Relaxed structures: P4mm PbTiO3(100) on P21/c XeF3(010)

5 cells of PbTiO3(100) on 2 of XeF3(010), with [02-1] along [101]; the film is strained by −0.7% and −3.7% in the plane and +1.7% along its normal. The learned potential PET-MAD placed the film on the substrate, for up to three pairs of terminations. DFT then relaxed up to 6 Å on each side of the interface, with the rest of the substrate held and the rest of the film rigid, and the same atoms of each slab alone.

The interface (60 F, 75 O, 25 Pb, 25 Ti and 20 Xe atoms), relaxed in r2SCAN+rVV10:
205
Lattice="5.8999 6.255 0 -6.4134 6.255 0 0 0 51.2" pbc="T T F"
F 1.812 2.01 6.841
F 1.555 8.265 6.841
F -0.013 4.451 7.406
F -0.269 10.706 7.406
F -2.079 6.302 7.469
F 4.078 6.302 7.469
Xe 2.843 3.123 8.175
Xe -0.265 6.223 8.245
Xe 2.586 9.378 8.175
Xe -0.522 12.479 8.245
F -0.327 1.748 9.038
F -4.586 6.258 9.009
F 1.571 6.258 9.009
F -0.584 8.003 9.038
F -2.282 4.239 9.514
F 3.875 4.239 9.514
F 0.787 4.193 10.492
F 0.53 10.448 10.492
F -3.601 8.042 11.15
F 2.556 8.042 11.15
F -1.49 6.24 11.218
F 4.667 6.24 11.218
Xe -0.152 3.106 11.919
Xe -3.352 6.233 11.901
Xe 2.805 6.233 11.901
Xe -0.409 9.361 11.919
F -5.207 6.224 12.589
F 0.95 6.224 12.589
F -3.105 4.428 12.662
F 3.051 4.427 12.662
F -1.088 2.015 13.349
F -1.344 8.27 13.349
F -4.423 8.27 14.176
F 1.734 8.27 14.176
F -0.027 4.427 14.863
F -2.128 6.224 14.937
F 4.029 6.224 14.937
F -0.284 10.682 14.863
Xe 0 0 15.566
Xe -3.207 3.128 15.566
Xe 2.95 3.128 15.566
Xe -0.257 6.255 15.566
F -4.542 6.286 16.195
F 1.615 6.286 16.195
F -0.23 1.828 16.269
F -0.487 8.083 16.269
F -2.247 4.24 16.956
F 3.909 4.24 16.956
F 0.831 4.24 17.783
F 0.574 10.495 17.783
F -1.464 6.286 18.543
F 4.693 6.286 18.543
F -3.565 8.083 18.47
F 2.592 8.083 18.47
Xe -0.198 3.24 19.193
Xe -3.33 6.263 19.174
Xe 2.827 6.264 19.182
Xe -0.42 9.428 19.182
F -5.201 6.398 19.739
F 0.959 6.252 19.751
F -3.208 4.452 19.921
F 3.041 4.479 19.975
F -1.225 2.23 20.588
F -1.421 8.383 20.583
F 1.647 7.985 21.516
F -0.378 11.132 21.843
F -1.513 5.265 22.186
F 4.338 6.595 22.26
F 2.312 2.73 22.361
F -4.147 6.071 22.447
Xe 0.356 0.396 22.679
Xe 2.367 9.029 23.029
Xe -1.254 6.791 23.39
F -0.196 2.087 23.517
Xe 3.133 4.086 23.528
F -2.823 3.863 24.631
F 4.11 5.623 24.618
F -0.875 8.494 24.582
F 0.452 4.706 24.679
F -4.401 7.338 24.654
Ti 0.438 4.892 26.489
Ti -4.584 7.388 26.503
O 1.024 9.073 26.544
O 0.13 0.306 26.606
Ti 4.098 6.164 26.646
O 3.531 7.844 26.579
O 1.255 2.829 26.738
Ti -3.202 3.619 26.693
O 2.377 5.322 26.684
O -0.141 6.589 26.671
O -2.63 7.833 26.706
Ti -0.91 8.654 26.676
O -1.513 10.327 26.72
O -1.265 4.101 26.81
O -3.769 5.338 26.765
Pb -0.658 2.495 28.412
Pb 2.866 3.7 28.377
Pb -2.119 6.204 28.367
Pb 1.524 7.375 28.416
Pb 0.164 11.267 28.429
O -3.116 3.36 28.577
O 0.634 4.675 28.601
O 4.232 5.981 28.556
O -4.465 7.175 28.581
O -0.717 8.447 28.57
Ti -3.177 3.595 30.517
O -1.229 3.998 30.541
Ti 0.474 4.859 30.49
O -3.745 5.304 30.54
Ti 4.114 6.118 30.517
Ti -4.547 7.362 30.483
O -2.598 7.76 30.55
Ti -0.906 8.617 30.516
O -1.483 10.32 30.547
O 0.163 0.247 30.574
O 1.287 2.813 30.563
O 2.432 5.26 30.574
O -0.09 6.571 30.556
O 3.533 7.813 30.587
O 1.033 9.007 30.608
Pb -0.749 2.447 32.496
O -3.025 3.411 32.494
Pb 2.893 3.698 32.496
O 0.618 4.662 32.494
O 4.26 5.913 32.494
Pb -2.135 6.2 32.496
O -4.41 7.164 32.494
Pb 1.508 7.451 32.496
O -0.768 8.415 32.494
Pb 0.123 11.204 32.496
O 0.168 0.259 34.475
O 1.302 2.823 34.474
Ti -3.17 3.6 34.475
O -1.217 4.012 34.475
Ti 0.472 4.851 34.475
O -3.726 5.325 34.474
O 2.426 5.263 34.475
Ti 4.115 6.102 34.475
O -0.083 6.576 34.474
Ti -4.556 7.353 34.475
O -2.602 7.765 34.475
O 3.559 7.827 34.474
Ti -0.913 8.604 34.475
O 1.04 9.016 34.475
O -1.469 10.329 34.474
Pb -0.749 2.447 36.458
O -3.025 3.411 36.456
Pb 2.893 3.698 36.458
O 0.618 4.662 36.456
O 4.26 5.913 36.456
Pb -2.135 6.2 36.458
O -4.41 7.164 36.456
Pb 1.508 7.451 36.458
O -0.768 8.415 36.456
Pb 0.123 11.204 36.458
O 0.168 0.259 38.437
O 1.302 2.823 38.436
Ti -3.17 3.6 38.438
O -1.217 4.012 38.437
Ti 0.472 4.851 38.438
O -3.726 5.325 38.436
O 2.426 5.263 38.437
Ti 4.115 6.102 38.438
O -0.083 6.576 38.436
Ti -4.556 7.353 38.438
O -2.602 7.765 38.437
O 3.559 7.827 38.436
Ti -0.913 8.604 38.438
O 1.04 9.016 38.437
O -1.469 10.329 38.436
Pb -0.769 2.469 40.38
O -3.018 3.398 40.401
Pb 2.874 3.72 40.38
O 0.625 4.649 40.401
O 4.268 5.9 40.401
Pb -2.154 6.222 40.38
O -4.403 7.151 40.401
Pb 1.489 7.473 40.38
O -0.76 8.402 40.401
Pb 0.103 11.226 40.38
O 0.179 0.223 42.411
O 1.315 2.83 42.416
Ti -3.167 3.625 42.436
O -1.206 3.976 42.411
Ti 0.475 4.876 42.436
O 2.436 5.227 42.411
O -3.713 5.332 42.416
Ti 4.118 6.127 42.436
O -0.071 6.583 42.416
Ti -4.553 7.378 42.436
O -2.592 7.729 42.411
O 3.572 7.834 42.416
Ti -0.91 8.629 42.436
O 1.051 8.98 42.411
O -1.456 10.336 42.416
Pb -0.843 2.615 44.305
O -3.03 3.37 44.309
Pb 2.8 3.866 44.305
O 0.613 4.621 44.309
O 4.255 5.872 44.309
Pb -2.228 6.368 44.305
O -4.416 7.123 44.309
Pb 1.414 7.619 44.305
O -0.773 8.374 44.309
Pb 0.029 11.372 44.305

The strained slab of P4mm PbTiO3(100) alone (75 O, 25 Pb and 25 Ti atoms), relaxed in r2SCAN+rVV10:
125
Lattice="5.8999 6.255 0 -6.4134 6.255 0 0 0 32" pbc="T T F"
O 0.176 0.285 7.118
O -1.206 4.039 7.11
O 2.434 5.287 7.108
O -2.595 7.793 7.114
O 1.049 9.046 7.116
O 1.306 2.8 7.207
O -3.723 5.31 7.197
O -0.081 6.562 7.193
O 3.564 7.808 7.199
O -1.464 10.308 7.204
Ti -3.144 3.613 7.294
Ti 0.499 4.868 7.292
Ti 4.141 6.109 7.294
Ti -4.522 7.356 7.296
Ti -0.884 8.607 7.295
Pb -0.666 2.405 8.963
Pb 2.97 3.655 8.976
Pb -2.059 6.16 9.011
Pb 1.589 7.415 8.997
Pb 0.197 11.16 8.984
O -3.033 3.449 9.123
O 0.609 4.704 9.122
O 4.248 5.948 9.123
O -4.414 7.194 9.126
O -0.776 8.445 9.125
O 0.177 0.272 11.115
O 1.3 2.82 11.117
Ti -3.158 3.622 11.146
O -1.209 4.028 11.116
Ti 0.483 4.872 11.145
O -3.726 5.32 11.117
O 2.434 5.277 11.117
Ti 4.123 6.125 11.145
O -0.085 6.571 11.116
Ti -4.549 7.376 11.146
O -2.592 7.775 11.113
O 3.555 7.823 11.118
Ti -0.903 8.628 11.147
O 1.049 9.028 11.113
O -1.471 10.325 11.117
Pb -0.735 2.46 13.086
O -3.01 3.423 13.085
Pb 2.908 3.711 13.086
O 0.632 4.674 13.085
O 4.275 5.925 13.085
Pb -2.12 6.213 13.086
O -4.396 7.176 13.085
Pb 1.522 7.464 13.086
O -0.753 8.427 13.085
Pb 0.137 11.217 13.086
O 0.183 0.272 15.065
O 1.316 2.836 15.065
Ti -3.156 3.613 15.066
O -1.203 4.025 15.065
Ti 0.487 4.864 15.066
O -3.711 5.338 15.065
O 2.44 5.276 15.065
Ti 4.13 6.115 15.066
O -0.069 6.589 15.065
Ti -4.541 7.366 15.066
O -2.588 7.778 15.065
O 3.574 7.84 15.065
Ti -0.898 8.617 15.066
O 1.055 9.029 15.065
O -1.454 10.342 15.065
Pb -0.735 2.46 17.049
O -3.01 3.423 17.047
Pb 2.908 3.711 17.049
O 0.632 4.674 17.047
O 4.275 5.925 17.047
Pb -2.12 6.213 17.049
O -4.396 7.176 17.047
Pb 1.522 7.464 17.049
O -0.753 8.427 17.047
Pb 0.137 11.217 17.049
O 0.183 0.272 19.028
O 1.316 2.836 19.027
Ti -3.156 3.613 19.028
O -1.203 4.025 19.028
Ti 0.487 4.864 19.028
O -3.711 5.338 19.027
O 2.44 5.276 19.028
Ti 4.13 6.115 19.028
O -0.069 6.589 19.027
Ti -4.541 7.366 19.028
O -2.588 7.778 19.028
O 3.574 7.84 19.027
Ti -0.898 8.617 19.028
O 1.055 9.029 19.028
O -1.454 10.342 19.027
Pb -0.754 2.481 20.971
O -3.003 3.411 20.991
Pb 2.888 3.732 20.971
O 0.639 4.662 20.991
O 4.282 5.913 20.991
Pb -2.14 6.234 20.971
O -4.389 7.164 20.991
Pb 1.503 7.486 20.971
O -0.746 8.415 20.991
Pb 0.118 11.239 20.971
O 0.193 0.235 23.002
O 1.329 2.842 23.007
Ti -3.153 3.637 23.027
O -1.192 3.988 23.002
Ti 0.49 4.888 23.027
O 2.451 5.239 23.002
O -3.699 5.344 23.007
Ti 4.132 6.139 23.027
O -0.056 6.595 23.007
Ti -4.538 7.39 23.027
O -2.577 7.741 23.002
O 3.586 7.846 23.007
Ti -0.896 8.641 23.027
O 1.065 8.992 23.002
O -1.442 10.348 23.007
Pb -0.829 2.627 24.895
O -3.016 3.382 24.9
Pb 2.814 3.878 24.895
O 0.627 4.633 24.9
O 4.269 5.884 24.9
Pb -2.214 6.38 24.895
O -4.401 7.135 24.9
Pb 1.429 7.631 24.895
O -0.759 8.386 24.9
Pb 0.043 11.384 24.895

The interface (60 F, 75 O, 25 Pb, 25 Ti and 20 Xe atoms), relaxed in r2SCAN+rVV10:
205
Lattice="5.8999 6.255 0 -6.4134 6.255 0 0 0 50.4" pbc="T T F"
F 1.812 2.01 6.526
F 1.555 8.265 6.526
F -0.013 4.451 7.091
F -0.269 10.706 7.091
F -2.079 6.302 7.154
F 4.078 6.302 7.154
Xe 2.843 3.123 7.86
Xe -0.265 6.223 7.929
Xe 2.586 9.378 7.86
Xe -0.522 12.479 7.929
F -0.327 1.748 8.723
F -4.586 6.258 8.693
F 1.571 6.258 8.693
F -0.584 8.003 8.723
F -2.282 4.239 9.199
F 3.875 4.239 9.199
F 0.787 4.193 10.177
F 0.53 10.448 10.177
F -3.601 8.042 10.835
F 2.556 8.042 10.835
F -1.49 6.24 10.903
F 4.667 6.24 10.903
Xe -0.152 3.106 11.604
Xe -3.352 6.233 11.586
Xe 2.805 6.233 11.586
Xe -0.409 9.361 11.604
F -3.105 4.428 12.347
F 3.051 4.427 12.347
F -5.207 6.224 12.274
F 0.95 6.224 12.274
F -1.088 2.015 13.034
F -1.344 8.27 13.034
F -4.423 8.27 13.861
F 1.734 8.27 13.861
F -0.027 4.427 14.548
F -0.284 10.682 14.548
F -2.128 6.224 14.622
F 4.029 6.224 14.622
Xe 0 0 15.251
Xe -3.207 3.128 15.251
Xe 2.95 3.128 15.251
Xe -0.257 6.255 15.251
F -4.542 6.286 15.88
F 1.615 6.286 15.88
F -0.23 1.828 15.954
F -0.487 8.083 15.954
F -2.247 4.24 16.64
F 3.909 4.24 16.64
F 0.831 4.24 17.468
F 0.574 10.495 17.468
F -1.464 6.286 18.228
F 4.693 6.286 18.228
F -3.565 8.083 18.155
F 2.592 8.083 18.155
Xe -0.128 3.159 18.866
Xe -3.325 6.269 18.869
Xe 2.832 6.267 18.861
Xe -0.369 9.4 18.869
F -5.186 6.253 19.502
F 0.977 6.253 19.512
F -3.105 4.458 19.599
F 3.058 4.453 19.575
F -1.088 2.076 20.265
F -1.315 8.298 20.265
F -4.386 8.244 21.176
F 1.654 8.26 21.277
F 0.002 4.442 21.822
F -2.091 6.239 21.812
F 4.07 6.313 21.796
F -0.246 10.803 21.82
Xe 0.006 0.112 22.518
Xe -0.258 6.251 22.538
Xe -3.347 9.399 22.466
Xe -3.211 3.144 22.579
F -0.231 1.94 23.229
F -4.577 6.257 23.235
F 1.569 6.173 23.27
F -0.466 8.066 23.272
F 4.08 4.328 23.748
F -2.111 4.291 23.835
Pb -2.648 5.94 26.035
O 1.012 1.474 26.1
Pb -1.139 2.301 26.106
O -0.398 5.27 26.076
O 3.281 6.525 26.104
Pb 1.108 7.316 26.123
O -1.774 8.961 26.127
O 1.834 10.206 26.091
Pb -0.389 10.936 26.101
Pb 2.463 3.552 26.157
Ti -0.256 5.025 27.942
O -0.811 0.893 28.027
Ti 1.14 1.229 27.969
O 0.301 3.301 27.966
O 3.953 4.548 27.971
O -2.217 4.637 27.971
O -4.705 5.784 27.992
O 1.445 5.882 27.99
Ti 3.406 6.268 27.977
O -1.058 7.03 28.036
O 2.545 8.292 28.01
O -3.594 8.398 28.029
Ti -1.642 8.716 28.004
O 0.037 9.65 28.016
Ti 1.996 10.006 27.992
O 0.991 1.473 30.016
Pb -1.263 2.413 30.029
Pb 2.349 3.652 30.034
O -4.038 3.967 30.01
O -0.397 5.203 30.012
Pb -2.659 6.146 30.031
O 3.248 6.464 30.013
Pb 0.981 7.394 30.032
O -1.783 8.979 30.02
Pb -0.418 11.16 30.035
O -0.815 0.854 31.975
Ti 1.138 1.266 31.975
O 0.308 3.294 31.974
O 3.951 4.545 31.974
O -2.201 4.607 31.975
Ti -0.247 5.019 31.975
O -4.72 5.796 31.974
O 1.442 5.858 31.975
Ti 3.395 6.27 31.975
O -1.077 7.047 31.974
O 2.566 8.298 31.974
O -3.586 8.36 31.975
Ti -1.633 8.772 31.975
O 0.057 9.611 31.975
Ti 2.01 10.023 31.975
O 0.993 1.455 33.957
Pb -1.283 2.418 33.958
Pb 2.36 3.669 33.958
O -4.035 3.957 33.957
O -0.393 5.208 33.957
Pb -2.668 6.171 33.958
O 3.25 6.459 33.957
Pb 0.974 7.422 33.958
O -1.778 8.961 33.957
Pb -0.411 11.175 33.958
O -0.815 0.854 35.937
Ti 1.138 1.266 35.938
O 0.308 3.294 35.936
O 3.951 4.545 35.936
O -2.201 4.607 35.937
Ti -0.247 5.019 35.938
O -4.72 5.796 35.936
O 1.442 5.858 35.937
Ti 3.395 6.27 35.938
O -1.077 7.047 35.936
O 2.566 8.298 35.936
O -3.586 8.36 35.937
Ti -1.633 8.772 35.938
O 0.057 9.611 35.937
Ti 2.01 10.023 35.938
O 0.993 1.455 37.919
Pb -1.283 2.418 37.92
Pb 2.36 3.669 37.92
O -4.035 3.957 37.919
O -0.393 5.208 37.919
Pb -2.668 6.171 37.92
O 3.25 6.459 37.919
Pb 0.974 7.422 37.92
O -1.778 8.961 37.919
Pb -0.411 11.175 37.92
O -0.813 0.858 39.884
Ti 1.136 1.255 39.858
O 0.316 3.31 39.878
O -2.199 4.611 39.884
O 3.959 4.561 39.878
Ti -0.249 5.008 39.858
O -4.712 5.812 39.878
O 1.444 5.861 39.884
Ti 3.393 6.259 39.858
O -1.069 7.063 39.878
O 2.574 8.314 39.878
O -3.584 8.364 39.884
Ti -1.635 8.761 39.858
O 0.058 9.614 39.884
Ti 2.008 10.012 39.858
O 1.009 1.432 41.872
O -4.019 3.934 41.872
O -0.376 5.185 41.872
O 3.267 6.436 41.872
O -1.761 8.938 41.872
Pb -1.327 2.455 41.997
Pb 2.316 3.706 41.997
Pb -2.712 6.208 41.997
Pb 0.931 7.459 41.997
Pb -0.455 11.212 41.997
Ti 1.134 1.264 43.706
Ti -0.251 5.018 43.706
Ti 3.392 6.269 43.706
Ti -1.636 8.771 43.706
Ti 2.006 10.022 43.706
O 0.316 3.318 43.805
O 3.959 4.569 43.805
O -4.712 5.82 43.805
O -1.069 7.071 43.805
O 2.573 8.322 43.805
O -0.807 0.834 43.898
O -2.192 4.587 43.898
O 1.45 5.838 43.898
O -3.578 8.34 43.898
O 0.065 9.591 43.898

The strained slab of P4mm PbTiO3(100) alone (75 O, 25 Pb and 25 Ti atoms), relaxed in r2SCAN+rVV10:
125
Lattice="5.8999 6.255 0 -6.4134 6.255 0 0 0 32" pbc="T T F"
O 0.998 1.52 7.1
Pb -1.189 2.288 7.106
Pb 2.455 3.54 7.107
O -4.03 4.022 7.1
O -0.387 5.273 7.1
Pb -2.574 6.041 7.107
O 3.255 6.524 7.1
Pb 1.069 7.293 7.107
O -1.772 9.026 7.1
Pb -0.316 11.045 7.106
O -0.825 0.928 9.003
Ti 1.133 1.279 8.975
O 0.304 3.322 8.99
O 3.947 4.573 8.99
O -2.211 4.681 9.003
Ti -0.252 5.032 8.975
O -4.724 5.824 8.989
O 1.432 5.932 9.003
Ti 3.39 6.283 8.976
O -1.081 7.075 8.989
O 2.561 8.326 8.989
O -3.596 8.434 9.003
Ti -1.638 8.785 8.976
O 0.047 9.685 9.003
Ti 2.005 10.036 8.976
O 0.991 1.498 11.013
Pb -1.277 2.434 11.036
Pb 2.365 3.685 11.036
O -4.038 4 11.012
O -0.395 5.251 11.013
Pb -2.663 6.187 11.036
O 3.248 6.502 11.012
Pb 0.979 7.438 11.036
O -1.78 9.004 11.012
Pb -0.406 11.191 11.036
O -0.813 0.887 12.975
Ti 1.14 1.299 12.975
O 0.31 3.327 12.974
Ti -3.888 3.801 12.975
O -2.199 4.64 12.975
O 3.953 4.578 12.974
Ti -0.245 5.052 12.975
O -4.718 5.829 12.974
O 1.444 5.891 12.975
Ti 3.397 6.303 12.975
O -1.075 7.08 12.974
O 2.568 8.331 12.974
O -3.584 8.393 12.975
Ti -1.631 8.806 12.975
O 0.059 9.644 12.975
O 0.995 1.489 14.957
Pb -1.281 2.452 14.958
Pb 2.362 3.703 14.958
O -4.033 3.991 14.957
O -0.391 5.242 14.957
Pb -2.666 6.205 14.958
O 3.252 6.493 14.957
Pb 0.976 7.456 14.958
O -1.776 8.995 14.957
Pb -0.409 11.209 14.958
O -0.813 0.887 16.937
Ti 1.14 1.299 16.938
O 0.31 3.327 16.936
Ti -3.888 3.801 16.938
O -2.199 4.64 16.937
O 3.953 4.578 16.936
Ti -0.245 5.052 16.938
O -4.718 5.829 16.936
O 1.444 5.891 16.937
Ti 3.397 6.303 16.938
O -1.075 7.08 16.936
O 2.568 8.331 16.936
O -3.584 8.393 16.937
Ti -1.631 8.806 16.938
O 0.059 9.644 16.937
O 0.995 1.489 18.919
Pb -1.281 2.452 18.92
Pb 2.362 3.703 18.92
O -4.033 3.991 18.919
O -0.391 5.242 18.919
Pb -2.666 6.205 18.92
O 3.252 6.493 18.919
Pb 0.976 7.456 18.92
O -1.776 8.995 18.919
Pb -0.409 11.209 18.92
O -0.811 0.891 20.884
Ti 1.138 1.289 20.858
O 0.319 3.344 20.878
O -2.197 4.644 20.884
O 3.961 4.595 20.878
Ti -0.247 5.042 20.858
O -4.709 5.846 20.878
O 1.446 5.895 20.884
Ti 3.395 6.293 20.858
O -1.067 7.097 20.878
O 2.576 8.348 20.878
O -3.582 8.397 20.884
Ti -1.633 8.795 20.858
O 0.06 9.648 20.884
Ti 2.01 10.046 20.858
O 1.011 1.466 22.872
O -4.017 3.968 22.872
O -0.374 5.219 22.872
O 3.269 6.47 22.872
O -1.759 8.972 22.872
Pb -1.324 2.488 22.997
Pb 2.318 3.74 22.997
Pb -2.71 6.242 22.997
Pb 0.933 7.493 22.997
Pb -0.453 11.246 22.997
Ti 1.136 1.298 24.706
Ti -3.892 3.8 24.706
Ti -0.249 5.051 24.706
Ti 3.394 6.302 24.706
Ti -1.634 8.804 24.706
O 0.318 3.352 24.805
O 3.961 4.603 24.805
O -4.71 5.854 24.805
O -1.067 7.105 24.805
O 2.575 8.356 24.805
O -0.805 0.868 24.898
O -2.19 4.621 24.898
O 1.452 5.872 24.898
O -3.576 8.374 24.898
O 0.067 9.625 24.898
